Relaxed structures from a DFT study of these cases:
- an O vacancy with 2 N in place of 2 O beside it near the interface of amorphous SiO2 on amorphous InGaZnO4 (model 2)
- an O vacancy near the interface of amorphous SiO2 on amorphous InGaZnO4 (model 2)

They can include metastable forms and reference structures, such as a clean host or a free molecule. Learned potentials proposed many of the starting structures, and made any amorphous part.

A periodic cell (Ga20In20N2O147Si35Zn20, charge +3, net moment 1 μB), relaxed in r2SCAN:
244
Lattice="11 0 0 0 11 0 0 0 26.7144" pbc="T T T"
O 1.353 6.955 0.134
In 0.023 9.15 0.067
Zn 9.016 1.211 0.224
O 7.012 1.397 0.218
O 3.671 9.18 0.163
O 7.28 3.894 0.54
Zn 10.761 3.491 0.595
O 6.677 6.862 0.707
O 6.86 9.45 0.882
Zn 5.912 0.098 1.033
O 9.769 10.624 0.981
Ga 2.615 10.597 1.096
Zn 2.861 7.734 1.196
O 9.956 7.923 1.4
Zn 2.441 2.64 1.7
Zn 0.051 6.352 1.699
O 9.594 2.467 1.832
O 3.921 6.311 1.753
O 1.568 9.172 1.785
O 4.245 0.147 1.869
O 1.032 4.245 1.981
O 1.629 0.93 2.084
O 9.155 5.422 2.064
In 8.593 9.292 2.22
Zn 10.579 0.792 2.441
In 7.964 3.523 2.628
In 5.762 6.713 2.579
O 3.493 3.389 3.067
In 2.831 5.343 3.247
O 6.634 2.147 3.435
O 1.137 6.794 3.38
O 7.574 7.745 3.36
O 9.013 10.902 3.539
O 6.848 5.175 3.629
Ga 1.615 8.634 3.601
O 3.551 8.809 3.636
Ga 4.578 10.36 3.558
Ga 8.591 6.114 3.743
O 6.404 10.332 3.708
In 0.154 3.632 3.789
Zn 1.969 0.789 4.077
Zn 4.838 2.491 4.1
O 0.308 1.694 4.298
Ga 7.456 0.772 4.369
O 4.502 6.344 4.392
O 9.297 4.171 4.454
O 3.824 0.717 4.572
O 0.924 10.057 4.582
Zn 6.963 8.82 4.984
Zn 10.142 0.255 5.174
O 1.695 4.667 5.153
Ga 5.853 5.298 5.331
O 9.458 6.704 5.338
Ga 3.819 7.855 5.366
O 1.932 7.967 5.612
O 8.64 1.454 5.657
O 4.712 3.809 5.709
In 0.507 6.439 5.762
O 5.035 9.22 5.866
O 6.702 6.965 5.96
O 8.245 9.762 6.103
O 6.117 1.171 6.345
Ga 2.945 3.778 6.303
O 7.237 4.511 6.422
In 9.09 3.31 6.523
Ga 1.177 9.605 6.468
In 4.309 0.244 6.652
O 2.77 1.975 6.741
Ga 8.235 6.17 6.755
O 0.127 0.122 6.889
O 4.082 6.806 6.962
Zn 7.757 0.482 7.287
Zn 6.186 2.953 7.302
O 0.051 3.067 7.308
Zn 5.705 7.971 7.303
O 10.884 8.523 7.42
O 2.734 9.996 7.403
Ga 1.075 1.549 7.456
Ga 9.087 8.98 7.489
O 9.439 5.158 7.846
O 1.047 6.319 7.91
O 8.01 2.321 8.147
O 2.738 4.359 8.108
Ga 2.902 6.222 8.162
O 8.262 7.451 8.209
Zn 0.531 4.476 8.509
N 6.121 5.939 8.749
O 8.405 10.152 8.792
O 4.511 0.596 8.919
Zn 3.562 2.44 8.879
O 5.331 3.375 8.954
O 5.46 8.73 8.975
Ga 0.575 7.843 9.098
O 1.725 1.518 9.196
In 3.631 9.674 9.264
N 5.243 5.97 9.406
Ga 8.962 5.977 9.507
O 2.721 7.49 9.614
Ga 8.411 2.621 9.883
O 0.536 9.514 10.015
In 7.181 8.811 10.07
Zn 9.794 10.502 10.119
O 10.455 6.888 10.179
O 9.777 1.436 10.283
O 9.035 4.288 10.44
Ga 0.519 1.909 10.483
O 0.886 3.76 10.689
Ga 5.652 3.802 10.739
O 7.824 6.846 10.839
In 5.1 0.919 10.967
O 3.988 2.757 11.022
O 6.943 2.325 11.056
Ga 3.508 7.057 11.291
O 3.532 10.337 11.315
O 6.254 10.275 11.337
O 8.817 9.418 11.523
Ga 2.538 3.746 11.574
In 1.48 9.993 11.787
Zn 10.327 4.418 11.909
O 0.89 1.008 12.044
O 3.142 5.423 12.018
O 5.124 7.654 11.981
In 9.554 7.563 12.093
In 6.535 5.913 12.38
O 2.448 8.06 12.436
O 10.631 6.014 12.885
In 7.449 10.217 12.943
Zn 7.378 2.636 13.011
In 4.136 9.249 13.151
O 2.35 3.325 13.344
O 0.114 8.825 13.344
O 5.734 1.756 13.381
Zn 1.153 6.937 13.398
O 8.029 4.433 13.472
O 10.277 3.244 13.614
O 7.917 7.357 13.576
O 8.59 0.709 13.781
In 0.879 1.905 13.893
O 2.204 10.359 13.861
In 3.341 4.884 14.2
O 5.185 5.917 14.249
O 5.58 10.342 14.21
Si 0.889 9.674 14.507
Si 9.165 3.964 14.58
Si 5.408 0.918 14.726
O 8.541 9.428 14.9
O 10.866 10.892 14.924
Si 9.235 10.915 15.048
O 2.055 6.316 15.101
Si 7.998 7.882 15.112
O 3.914 1.252 15.243
O 3.923 8.051 15.292
O 8.298 2.876 15.424
Si 5.18 6.971 15.497
O 6.472 7.887 15.644
O 1.496 2.293 15.744
O 9.824 4.924 15.709
O 1.302 8.743 15.751
O 6.399 1.216 15.978
Si 2.454 7.636 15.995
O 3.756 3.787 16.106
Si 3.019 2.234 16.163
O 8.883 7.195 16.245
O 8.884 0.542 16.471
Si 7.829 1.773 16.505
O 4.872 6.07 16.787
Si 9.326 5.811 16.989
Si 4.521 4.6 17.366
O 2.675 7.526 17.558
O 3.084 1.845 17.703
O 8.107 5.061 17.742
O 5.843 3.823 17.773
O 7.899 2.388 17.98
O 10.424 6.186 18.1
O 0.678 0.721 18.437
Si 7.322 3.827 18.446
O 3.571 4.744 18.631
Si 1.94 1.707 18.836
Si 2.589 7.886 19.147
O 1.334 3.138 19.26
O 9.794 9.746 19.298
O 2.994 9.418 19.435
O 1.107 7.489 19.614
Si 10.815 10.988 19.615
Si 10.812 6.533 19.657
O 2.815 1.04 20.021
O 7.332 3.896 20.045
O 3.626 6.98 19.965
Si 3.755 5.388 20.128
O 9.931 1.094 20.425
O 0.083 5.131 20.43
O 9.695 7.4 20.453
Si 2.534 10.534 20.533
Si 1.2 3.971 20.643
O 0.94 10.388 20.629
O 5.206 5.166 20.728
Si 9.269 8.951 20.659
O 2.599 4.709 21.015
O 7.688 8.991 21.043
Si 6.499 4.439 21.334
O 0.913 2.882 21.801
Si 9.389 0.553 21.865
O 9.817 9.938 21.892
O 7.768 0.493 21.971
O 3.198 10.404 21.968
O 7.398 5.478 22.154
O 5.966 3.234 22.267
Si 7.245 9.964 22.294
O 5.657 9.814 22.373
O 10.029 1.492 23.014
Si 4.401 10.587 23.002
Si 0.443 2.271 23.208
O 4.876 1.09 23.328
O 9.653 4.983 23.409
O 8.847 7.377 23.366
Si 8.271 5.855 23.458
Si 5.366 2.593 23.602
O 7.85 9.683 23.79
O 1.397 1.226 24.034
O 4.021 3.343 24.188
O 0.492 3.487 24.27
O 0.955 6.025 24.416
Si 8.908 8.615 24.403
O 3.875 9.919 24.371
Si 10.79 4.902 24.526
O 6.494 2.722 24.779
O 7.503 5.571 24.826
O 10.347 9.131 24.854
O 3.181 7.379 24.994
O 5.629 8.322 25.421
Si 4.054 8.696 25.38
Si 2.088 6.309 25.532
Si 1.231 1.266 25.654
Si 3.526 3.474 25.712
O 8.226 8.068 25.823
O 2.83 4.905 25.956
O 10.216 4.918 26.081
O 10.817 1.83 26.218
O 2.422 2.335 26.264
O 1.554 10.797 26.266
Si 6.396 2.835 26.394
Si 6.776 8.223 26.528
O 4.797 3.122 26.7
In 8.308 5.691 26.709

A periodic cell (Ga20In20N2O147Si35Zn20, charge +3, net moment 1 μB), relaxed in r2SCAN:
244
Lattice="11 0 0 0 11 0 0 0 26.7144" pbc="T T T"
In 8.318 5.694 0.026
O 1.325 6.962 0.059
O 3.608 9.122 0.118
In 10.986 9.126 0.05
Zn 9 1.173 0.194
O 6.995 1.41 0.166
Zn 10.732 3.447 0.547
O 7.252 3.904 0.578
O 6.686 6.868 0.707
Zn 5.875 0.109 0.925
O 6.796 9.445 0.872
O 9.732 10.591 0.986
Ga 2.57 10.549 1.063
Zn 2.815 7.667 1.177
O 9.879 7.877 1.341
Zn 0.035 6.334 1.62
Zn 2.385 2.586 1.663
O 3.922 6.264 1.733
O 4.229 0.077 1.803
O 9.581 2.419 1.807
O 1.543 9.137 1.778
O 1.017 4.147 1.921
O 9.175 5.378 2.045
O 1.605 0.872 2.085
In 8.523 9.252 2.203
Zn 10.538 0.735 2.445
In 7.955 3.456 2.641
In 5.735 6.659 2.572
O 3.414 3.32 3.073
O 1.228 6.734 3.147
In 2.8 5.296 3.223
O 7.503 7.699 3.338
O 6.624 2.053 3.416
Ga 4.559 10.24 3.45
O 8.947 10.818 3.548
O 6.841 5.12 3.612
Ga 1.61 8.512 3.587
In 0.125 3.548 3.708
Ga 8.579 6.115 3.667
O 3.534 8.713 3.707
O 6.358 10.202 3.747
Zn 4.811 2.395 3.977
Zn 1.936 0.701 4.093
O 0.263 1.608 4.301
Ga 7.368 0.676 4.433
O 9.271 4.051 4.391
O 4.466 6.232 4.417
O 3.83 0.607 4.48
O 0.936 9.931 4.592
Zn 6.92 8.705 5.045
Zn 10.118 0.073 5.136
O 1.577 4.583 5.103
O 9.458 6.732 5.186
Ga 5.837 5.194 5.318
Ga 3.77 7.695 5.462
O 4.686 3.659 5.641
O 1.843 7.731 5.592
O 8.671 1.329 5.664
O 6.7 6.826 5.987
O 5.044 9.008 5.974
Ga 2.851 3.594 6.12
In 0.379 6.274 6.121
O 6.194 0.951 6.182
O 8.274 9.58 6.153
In 9.162 3.194 6.436
O 7.26 4.39 6.402
In 4.33 0.013 6.482
O 2.585 1.754 6.54
Ga 1.149 9.405 6.454
Ga 8.311 6.032 6.62
O 0.024 10.875 6.898
Zn 6.226 2.769 7.026
O 4.064 6.647 7.051
O 9.883 5.129 7.227
Zn 7.857 0.353 7.27
O 2.706 9.847 7.348
Ga 0.957 1.317 7.449
Zn 5.716 7.693 7.444
O 10.904 8.292 7.48
O 10.909 2.789 7.557
Ga 9.097 8.795 7.556
O 2.602 4.062 7.899
O 7.982 2.253 8.14
O 1.234 6.215 8.229
O 8.309 7.166 8.173
Ga 3.092 5.998 8.44
Zn 3.328 2.171 8.52
Zn 0.526 4.361 8.487
O 4.535 0.49 8.603
O 5.246 3.04 8.659
O 8.409 10.022 8.803
O 5.494 8.569 9.072
O 1.697 1.291 9.178
Ga 0.72 7.813 9.237
In 3.678 9.645 9.22
Ga 4.494 4.437 9.609
N 6.917 5.275 9.735
Ga 8.856 6.21 9.716
O 2.743 7.675 9.735
Ga 8.632 2.73 9.774
Zn 9.823 10.569 10.048
O 0.492 9.526 10.104
In 5.476 1.514 10.221
O 9.928 1.498 10.198
O 9.365 4.429 10.19
O 10.407 7.06 10.261
In 7.045 9.061 10.302
Ga 0.65 2.004 10.483
N 6.206 5.097 10.64
O 3.913 2.98 10.748
O 1.02 3.854 10.702
O 7.332 2.324 11.084
O 7.939 7.227 11.088
O 3.486 10.432 11.142
O 6.119 10.778 11.156
Ga 3.623 7.267 11.368
Ga 2.64 3.928 11.643
O 8.709 9.822 11.578
Zn 10.543 4.781 11.805
In 1.542 10.19 11.763
O 5.29 7.995 11.947
O 0.976 1.216 12.101
O 3.45 5.573 12.078
In 9.68 8.03 12.19
In 7.491 0.37 12.535
O 2.636 8.231 12.577
Zn 7.211 3.368 12.71
In 6.745 6.599 12.742
O 10.74 6.352 12.853
In 4.278 9.702 12.982
O 0.268 9.15 13.344
O 6.075 2.08 13.439
O 2.395 3.597 13.396
O 8.035 4.912 13.406
O 10.264 3.618 13.544
Zn 1.25 7.208 13.487
O 8.963 0.918 13.766
O 8.213 7.698 13.807
O 2.415 10.596 13.835
In 0.82 2.218 13.899
O 5.719 10.692 14.079
In 3.442 5.167 14.243
O 5.307 6.267 14.33
Si 9.148 4.309 14.524
Si 1.104 9.967 14.519
Si 5.586 1.206 14.723
O 0.119 0.188 14.968
Si 9.468 0.166 15.085
O 4.088 1.611 15.177
O 2.159 6.559 15.155
O 8.222 3.238 15.316
Si 8.164 8.26 15.331
O 8.839 9.71 15.26
O 4.027 8.322 15.47
Si 5.296 7.297 15.63
O 1.591 2.573 15.705
O 9.789 5.233 15.688
O 6.586 8.222 15.721
O 1.429 8.992 15.755
O 6.571 1.373 15.999
Si 3.112 2.495 16.118
O 3.847 4.06 16.11
Si 2.553 7.873 16.068
O 9.172 1.019 16.404
Si 7.966 2.084 16.432
O 8.918 7.465 16.493
O 5.023 6.307 16.868
Si 9.37 6.026 17.065
Si 4.607 4.835 17.398
O 3.142 2.021 17.638
O 2.665 7.672 17.634
O 5.899 4.014 17.816
O 8.156 5.293 17.841
O 8.019 2.652 17.925
O 10.555 6.258 18.128
O 0.743 0.841 18.4
Si 7.383 4.021 18.479
O 3.602 4.931 18.624
Si 2.006 1.837 18.778
O 1.382 3.25 19.242
Si 2.622 8.004 19.228
O 9.892 9.829 19.252
O 3.023 9.536 19.502
Si 10.86 0.116 19.573
Si 10.871 6.612 19.696
O 1.159 7.58 19.731
O 2.904 1.168 19.947
O 3.677 7.103 20.032
O 7.375 3.986 20.08
Si 3.78 5.504 20.15
O 9.909 1.186 20.357
O 9.713 7.482 20.427
O 0.109 5.205 20.476
Si 2.574 10.704 20.54
Si 1.237 4.048 20.644
Si 9.309 9.042 20.596
O 0.977 10.6 20.642
O 5.225 5.228 20.735
O 2.628 4.8 21.019
O 7.718 9.08 20.953
Si 6.5 4.488 21.354
Si 9.386 0.631 21.8
O 0.965 2.93 21.783
O 9.834 10.023 21.837
O 7.767 0.558 21.923
O 3.216 10.619 21.988
O 7.353 5.531 22.211
Si 7.251 10.021 22.218
O 5.954 3.258 22.253
O 5.659 9.864 22.293
O 10.031 1.559 22.953
Si 4.443 10.634 23.006
Si 0.459 2.297 23.169
O 4.989 1.089 23.434
O 9.612 4.973 23.416
O 8.864 7.399 23.372
Si 8.262 5.892 23.488
Si 5.391 2.631 23.611
O 7.84 9.714 23.714
O 1.387 1.229 23.997
O 4.012 3.338 24.172
O 0.486 3.49 24.259
O 3.893 9.896 24.329
O 0.926 6.024 24.361
Si 8.887 8.665 24.376
Si 10.769 4.897 24.509
O 6.515 2.842 24.779
O 10.32 9.196 24.836
O 7.509 5.632 24.869
O 3.166 7.354 24.914
Si 4.029 8.665 25.337
O 5.599 8.284 25.405
Si 2.066 6.303 25.468
Si 1.207 1.246 25.614
Si 3.5 3.465 25.691
O 8.195 8.149 25.796
O 2.794 4.896 25.92
O 10.218 4.915 26.074
O 10.785 1.796 26.173
O 2.398 2.317 26.238
O 1.527 10.78 26.234
Si 6.383 2.87 26.392
Si 6.75 8.218 26.508
O 4.771 3.118 26.687

A periodic cell (Ga20In20N2O147Si35Zn20, charge +1, net moment 1 μB), relaxed in r2SCAN:
244
Lattice="11 0 0 0 11 0 0 0 26.7144" pbc="T T T"
O 4.773 3.107 0.007
In 8.326 5.692 0
O 1.347 6.99 0.051
In 0.022 9.136 0.057
O 3.627 9.13 0.118
Zn 9.012 1.176 0.204
O 7.008 1.405 0.204
Zn 10.738 3.447 0.547
O 7.252 3.913 0.563
O 6.693 6.874 0.677
O 6.87 9.46 0.851
Zn 5.93 0.107 1.03
O 9.772 10.604 0.979
Ga 2.591 10.574 1.063
Zn 2.819 7.689 1.211
O 9.905 7.898 1.345
Zn 0.037 6.333 1.606
Zn 2.369 2.614 1.693
O 3.959 6.288 1.713
O 4.243 0.083 1.81
O 9.565 2.427 1.77
O 1.55 9.172 1.763
O 1.002 4.163 1.912
O 9.173 5.403 2.012
O 1.624 0.892 2.08
In 8.568 9.277 2.221
Zn 10.557 0.774 2.453
In 7.968 3.479 2.633
In 5.762 6.702 2.564
O 3.425 3.362 3.067
O 1.28 6.774 3.063
In 2.835 5.344 3.226
O 7.532 7.721 3.325
O 6.627 2.082 3.388
Ga 4.571 10.256 3.474
O 8.955 10.885 3.52
O 6.846 5.151 3.585
Ga 1.611 8.54 3.585
In 0.158 3.611 3.749
Ga 8.602 6.111 3.677
O 3.535 8.737 3.671
O 6.387 10.254 3.687
Zn 4.825 2.436 3.985
Zn 1.951 0.744 4.115
O 0.268 1.65 4.264
Ga 7.372 0.729 4.448
O 9.279 4.124 4.357
O 4.478 6.286 4.405
O 3.856 0.645 4.468
O 0.935 9.978 4.554
Zn 6.955 8.754 5.028
Zn 10.082 0.107 5.138
O 1.585 4.664 5.063
O 9.466 6.765 5.184
Ga 5.847 5.245 5.299
O 1.838 7.767 5.539
Ga 3.773 7.751 5.458
O 8.685 1.428 5.644
O 4.691 3.719 5.601
O 5.066 9.08 5.886
O 6.688 6.89 5.969
Ga 2.856 3.66 6.069
O 8.338 9.675 6.06
O 6.223 1.017 6.167
In 0.357 6.349 6.207
O 7.258 4.452 6.347
O 2.584 1.818 6.441
Ga 1.153 9.47 6.418
In 4.371 0.067 6.481
In 9.159 3.297 6.453
Ga 8.289 6.127 6.652
O 0.036 10.95 6.856
Zn 6.249 2.848 7.076
O 4.067 6.75 7.056
Zn 7.895 0.478 7.296
O 9.832 5.224 7.303
O 2.735 9.886 7.261
Ga 0.955 1.416 7.365
O 10.978 2.934 7.42
Zn 5.726 7.796 7.436
O 10.92 8.366 7.422
Ga 9.11 8.905 7.514
O 2.613 4.148 7.82
O 8.013 2.383 8.127
O 8.307 7.327 8.128
O 1.239 6.293 8.234
Zn 3.319 2.249 8.448
Ga 3.1 6.051 8.44
O 4.514 0.554 8.579
O 5.167 3.042 8.637
Zn 0.617 4.393 8.571
O 8.436 10.152 8.739
O 5.514 8.808 8.975
O 1.687 1.388 9.074
N 7.152 5.199 9.211
Ga 0.725 7.92 9.235
In 3.611 9.745 9.194
Ga 4.529 4.506 9.592
Ga 8.882 6.268 9.714
O 2.728 7.804 9.702
Ga 8.564 2.854 9.823
N 6.253 5.415 9.928
O 0.628 9.677 9.998
Zn 9.896 10.606 9.998
O 9.872 1.572 10.157
O 10.351 7.267 10.209
In 5.318 1.519 10.33
In 7.067 9.094 10.287
Ga 0.616 2.068 10.406
O 9.313 4.488 10.405
O 1.051 3.878 10.516
O 3.995 3.186 10.844
O 7.891 7.26 11.028
O 7.244 2.355 11.064
O 3.487 10.701 11.072
O 6.117 10.783 11.278
Ga 3.541 7.374 11.354
O 8.752 9.908 11.492
Ga 2.537 4.059 11.593
O 5.26 7.981 11.778
In 1.557 10.253 11.805
O 0.97 1.247 11.966
O 3.053 5.787 12.106
Zn 10.021 4.691 12.284
In 9.537 8.032 12.257
In 7.688 0.649 12.368
In 6.539 6.31 12.56
O 2.681 8.501 12.559
In 4.553 9.812 12.667
Zn 6.766 3.737 12.783
O 10.715 6.394 12.809
O 2.52 3.574 13.335
Zn 1.272 7.26 13.35
O 0.203 9.167 13.298
O 6.223 2.006 13.459
O 10.519 3.2 13.696
O 8.424 4.461 13.667
O 8.007 7.502 13.727
In 1.207 1.979 13.91
O 2.033 10.918 13.942
O 8.388 0.177 14.146
In 3.417 5.188 14.241
O 5.388 10.67 14.244
O 5.111 6.412 14.402
Si 0.861 10.005 14.573
Si 5.53 1.202 14.709
Si 9.417 3.769 14.767
O 4.072 1.843 15.063
O 2.116 6.627 15.056
O 10.783 0.047 15.179
Si 8.071 7.837 15.316
Si 9.208 10.632 15.376
O 9.143 9.025 15.525
O 8.616 2.673 15.638
Si 5.2 7.397 15.708
O 3.945 8.425 15.672
O 1.345 9.01 15.735
O 1.639 2.681 15.759
O 6.556 8.239 15.754
O 10.102 4.757 15.885
Si 2.454 7.891 16.046
O 6.371 1.365 16.082
Si 3.163 2.602 16.152
O 3.856 4.165 16.205
O 8.485 6.67 16.34
Si 7.853 1.658 16.64
O 8.702 0.292 16.756
O 5.001 6.421 16.994
Si 9.47 5.639 17.092
Si 4.765 4.886 17.406
O 6.164 4.134 17.53
O 3.226 1.985 17.629
O 2.434 7.561 17.61
O 7.788 2.25 18.139
O 8.619 4.755 18.14
O 10.543 6.396 18.054
O 0.777 0.842 18.395
Si 7.413 3.767 18.506
Si 2.071 1.819 18.746
O 3.96 4.754 18.78
O 1.46 3.241 19.209
Si 2.557 7.957 19.17
O 9.929 9.818 19.257
O 2.968 9.497 19.421
Si 10.886 0.117 19.558
Si 10.841 6.613 19.645
O 1.145 7.549 19.82
O 2.942 1.129 19.928
O 3.687 7.087 19.907
O 7.057 3.882 20.061
Si 3.837 5.52 20.207
O 9.928 1.18 20.348
O 0.064 5.163 20.367
O 9.691 7.469 20.418
Si 2.588 10.66 20.49
Si 1.236 4.059 20.587
Si 9.328 9.037 20.589
O 0.993 10.613 20.646
O 2.585 4.867 20.979
O 7.737 9.098 20.957
O 5.157 5.391 21.086
Si 6.431 4.48 21.413
Si 9.423 0.628 21.797
O 0.981 2.953 21.752
O 9.856 10.018 21.836
O 3.259 10.527 21.924
O 7.804 0.566 21.953
O 7.483 5.422 22.161
Si 7.292 10.026 22.237
O 5.916 3.239 22.309
O 5.703 9.865 22.334
O 10.077 1.565 22.939
Si 4.439 10.599 22.992
Si 0.505 2.309 23.145
O 8.88 7.379 23.343
O 4.921 1.072 23.438
O 9.706 4.979 23.394
Si 8.329 5.851 23.453
Si 5.354 2.6 23.649
O 7.893 9.703 23.725
O 1.424 1.234 23.981
O 3.995 3.334 24.212
O 0.555 3.493 24.248
O 3.866 9.857 24.302
O 0.993 6.024 24.364
Si 8.929 8.631 24.366
Si 10.837 4.899 24.509
O 6.49 2.782 24.806
O 7.561 5.575 24.824
O 10.364 9.144 24.832
O 3.239 7.323 24.939
Si 4.058 8.667 25.348
O 5.643 8.341 25.396
Si 2.11 6.308 25.493
Si 1.22 1.254 25.601
Si 3.501 3.463 25.734
O 8.229 8.1 25.776
O 2.809 4.897 25.972
O 10.791 1.802 26.141
O 10.254 4.92 26.058
O 1.55 10.793 26.221
O 2.395 2.321 26.251
Si 6.382 2.85 26.419
Si 6.791 8.232 26.5

A periodic cell (Ga20In20N2O147Si35Zn20, charge -2), relaxed in r2SCAN:
244
Lattice="11 0 0 0 11 0 0 0 26.7144" pbc="T T T"
In 8.413 5.82 0.127
In 0.036 8.996 0.069
O 3.505 9.024 0.146
Zn 9.031 1.093 0.225
O 7.018 1.441 0.187
Zn 10.704 3.479 0.618
O 7.226 3.971 0.554
O 6.717 6.977 0.761
O 6.859 9.567 0.947
O 9.788 10.493 0.992
Ga 2.579 10.494 1.118
Zn 2.684 7.535 1.27
O 9.743 7.732 1.253
Zn 6.096 0.336 1.462
Zn 2.343 2.51 1.739
O 3.981 6.203 1.697
O 9.519 2.353 1.759
O 1.457 9.145 1.825
O 4.26 10.977 1.837
O 1.008 4.016 2.01
O 9.082 5.279 2.089
O 1.644 0.806 2.159
In 8.523 9.148 2.273
Zn 10.576 0.684 2.434
Zn 10.71 6.497 2.368
In 7.878 3.372 2.572
In 5.734 6.616 2.608
O 3.592 3.296 2.89
O 1.504 6.783 2.904
O 6.561 1.808 3.195
In 2.855 5.194 3.2
O 7.491 7.562 3.474
Ga 4.525 10.158 3.496
O 8.912 10.754 3.519
O 6.74 4.99 3.613
Ga 1.629 8.515 3.663
O 3.524 8.651 3.725
O 6.341 10.105 3.731
In 0.061 3.572 3.809
Ga 8.507 5.898 3.861
Zn 4.785 2.295 3.996
O 0.131 1.582 4.193
Zn 1.899 0.777 4.308
O 9.12 4.001 4.36
O 4.426 6.19 4.449
O 10.103 6.662 4.388
O 3.854 0.541 4.521
Ga 7.333 0.575 4.456
O 0.903 9.949 4.617
O 1.556 4.598 5.017
Zn 10.06 0.036 5.125
Zn 6.891 8.58 5.135
Ga 5.73 5.062 5.322
O 4.54 3.564 5.534
Ga 3.702 7.615 5.536
O 1.786 7.7 5.543
O 8.634 1.333 5.589
O 5.041 8.913 5.955
Ga 2.745 3.561 6.093
O 6.631 6.63 6.138
O 8.323 9.512 6.056
O 6.201 0.862 6.155
O 2.268 1.766 6.181
In 0.221 6.31 6.177
O 7.023 4.122 6.335
In 9.034 3.235 6.413
Ga 1.063 9.46 6.475
In 4.345 10.947 6.524
O 10.957 10.964 6.895
O 9.508 5.322 7.001
O 3.976 6.617 7.144
Zn 6.163 2.582 7.214
O 2.689 9.793 7.237
Zn 7.94 0.384 7.284
Ga 0.828 1.506 7.366
O 10.894 3.085 7.385
Ga 7.701 5.681 7.39
O 10.848 8.293 7.417
Zn 5.608 7.691 7.535
Ga 9.017 8.768 7.566
O 2.717 4.046 7.839
O 8.03 2.23 8.073
O 1.075 6.117 8.234
O 8.082 7.386 8.337
O 4.386 0.57 8.538
Ga 2.959 5.836 8.469
O 8.433 10.12 8.733
Zn 3.279 2.429 8.834
Zn 0.149 4.461 8.821
O 5.293 3.001 8.857
O 1.569 1.437 9.033
O 5.431 8.8 9.016
N 7.359 4.931 9.153
In 3.506 9.709 9.197
Ga 0.654 7.87 9.268
Ga 5.588 4.671 9.607
O 2.562 7.799 9.644
Ga 8.425 3.033 9.719
Ga 8.686 6.18 9.871
O 0.574 9.673 9.969
Zn 9.897 10.703 9.955
O 9.812 1.677 10.117
N 3.961 5.467 10.091
O 9.644 4.48 10.23
O 10.23 7.241 10.201
In 7.093 9.018 10.233
In 5.222 1.36 10.442
Ga 0.586 2.101 10.438
O 1.115 3.897 10.714
O 3.596 2.545 10.794
O 7.267 2.357 11.062
O 3.531 10.672 11.058
Ga 3.601 7.121 11.197
O 7.816 7.218 11.159
O 6.179 10.682 11.277
Ga 2.927 4.177 11.36
O 8.798 9.861 11.45
O 5.255 7.849 11.803
In 1.575 10.207 11.761
O 0.791 1.135 11.949
Zn 10.672 4.685 12.015
In 7.783 0.624 12.272
O 2.717 5.904 12.338
In 9.547 8.007 12.276
O 2.733 8.494 12.419
In 6.521 6.234 12.626
In 4.57 9.674 12.633
Zn 6.805 3.643 12.7
O 10.73 6.398 12.833
O 2.869 3.506 13.162
Zn 1.385 7.227 13.227
O 6.185 1.902 13.349
O 0.243 9.159 13.297
O 10.626 3.352 13.597
In 1.383 2.083 13.691
O 8.266 4.367 13.791
O 8.014 7.409 13.779
O 2.049 10.963 13.912
O 8.38 0.103 14.098
O 5.381 10.58 14.233
In 3.337 5.164 14.251
O 5.11 6.336 14.447
Si 0.893 10.036 14.543
Si 5.563 1.123 14.638
Si 9.465 3.786 14.682
O 4.113 1.73 15.087
O 2.09 6.62 15.121
O 10.779 0.014 15.181
Si 8.077 7.789 15.344
Si 9.217 10.582 15.332
O 9.152 8.975 15.518
O 8.883 2.571 15.619
O 1.723 2.807 15.575
Si 5.209 7.343 15.723
O 3.969 8.383 15.701
O 1.412 9.072 15.732
O 10.113 4.787 15.842
O 6.561 8.192 15.787
O 6.466 1.43 15.961
Si 3.199 2.579 16.08
Si 2.454 7.899 16.05
O 3.961 4.099 16.189
O 8.484 6.671 16.434
Si 7.949 1.647 16.555
O 8.68 0.219 16.72
O 5.025 6.385 17.034
Si 9.5 5.61 17.085
Si 4.78 4.847 17.415
O 3.127 1.958 17.561
O 2.428 7.604 17.635
O 6.169 4.124 17.695
O 7.837 2.223 18.072
O 8.679 4.703 18.146
O 10.577 6.35 18.075
O 0.738 0.808 18.377
Si 7.485 3.714 18.544
Si 2.026 1.792 18.714
O 3.856 4.721 18.721
O 1.415 3.201 19.219
Si 2.562 7.936 19.197
O 9.908 9.78 19.261
Si 10.866 0.081 19.547
O 3.007 9.459 19.502
Si 10.853 6.587 19.662
O 2.926 1.105 19.881
O 3.67 7.028 19.928
O 1.143 7.543 19.851
O 7.234 3.791 20.137
Si 3.838 5.451 20.165
O 9.918 1.154 20.333
O 0.098 5.15 20.407
O 9.684 7.438 20.426
Si 2.585 10.659 20.507
Si 1.245 4.013 20.609
Si 9.308 9.004 20.597
O 0.986 10.59 20.629
O 5.229 5.302 20.922
O 2.625 4.779 20.991
O 7.715 9.073 20.966
Si 6.466 4.411 21.416
Si 9.405 0.607 21.781
O 0.98 2.9 21.764
O 9.843 9.999 21.826
O 7.782 0.556 21.894
O 3.238 10.599 21.955
Si 7.26 10.029 22.229
O 5.851 3.191 22.279
O 7.398 5.378 22.282
O 5.668 9.877 22.332
O 10.054 1.537 22.925
Si 4.414 10.604 23.038
Si 0.483 2.277 23.168
O 9.677 5.024 23.415
O 8.773 7.411 23.364
O 4.919 1.062 23.497
Si 8.287 5.864 23.539
Si 5.327 2.606 23.668
O 7.883 9.76 23.709
O 1.393 1.212 24.011
O 3.967 3.344 24.21
O 0.497 3.477 24.232
O 1 5.988 24.297
O 3.83 9.841 24.322
Si 8.877 8.665 24.392
Si 10.819 4.898 24.525
O 6.494 2.83 24.78
O 3.299 7.289 24.841
O 10.338 9.118 24.834
O 7.599 5.629 24.951
Si 2.109 6.347 25.422
Si 4.017 8.649 25.388
O 5.614 8.415 25.479
Si 1.217 1.241 25.647
Si 3.48 3.487 25.747
O 8.161 8.226 25.802
O 2.778 4.925 25.954
O 10.256 4.904 26.062
O 10.79 1.798 26.174
O 2.385 2.334 26.249
O 1.56 10.789 26.259
Si 6.394 2.887 26.405
O 1.339 7.133 26.6
Si 6.756 8.346 26.594
O 4.778 3.13 26.685
